Relaxed crystal structures

LuAgO2 (R-3m), relaxed in r2SCAN:
{"group": "R-3m", "cell": {"a": 3.4, "c": 18.7}, "sites": [["Ag", "3a", 0, 0, 0], ["Lu", "3b", 0, 0, 0.5], ["O", "6c", 0, 0, 0.1106]]}

RbLuO2 (R-3m), relaxed in r2SCAN:
{"group": "R-3m", "cell": {"a": 3.4, "c": 19.464}, "sites": [["Rb", "3a", 0, 0, 0], ["Lu", "3b", 0, 0, 0.5], ["O", "6c", 0, 0, 0.2246]]}

LuVO4 (I41/a), relaxed in r2SCAN:
{"group": "I4_1/a", "origin": 2, "cell": {"a": 4.97, "c": 10.992}, "sites": [["Lu", "4a", 0, 0.25, 0.125], ["V", "4b", 0, 0.25, 0.625], ["O", "16f", 0.1502, 0.006, 0.2938]]}

LuNbO4 (C2/c), relaxed in r2SCAN:
{"group": "C2/c", "cell": {"a": 7.014, "b": 10.833, "c": 5.054, "beta": 132.17}, "sites": [["Lu", "4e", 0, 0.1282, 0.25], ["Nb", "4e", 0, 0.6097, 0.25], ["O", "8f", 0.1651, 0.2881, 0.6631], ["O", "8f", 0.2499, 0.0324, 0.793]]}

LuTaO4 (C2/c), relaxed in r2SCAN:
{"group": "C2/c", "cell": {"a": 6.918, "b": 10.831, "c": 5.025, "beta": 131.04}, "sites": [["Lu", "4e", 0, 0.1314, 0.25], ["Ta", "4e", 0, 0.6033, 0.25], ["O", "8f", 0.1612, 0.2887, 0.6608], ["O", "8f", 0.246, 0.4684, 0.2173]]}

Lu6UO12 (R-3), relaxed in r2SCAN:
{"group": "R-3", "cell": {"a": 9.786, "c": 9.169}, "sites": [["Lu", "18f", 0.0348, 0.2495, 0.6399], ["U", "3a", 0, 0, 0], ["O", "18f", 0.0281, 0.2178, 0.3955], ["O", "18f", 0.0312, 0.1966, 0.884]]}
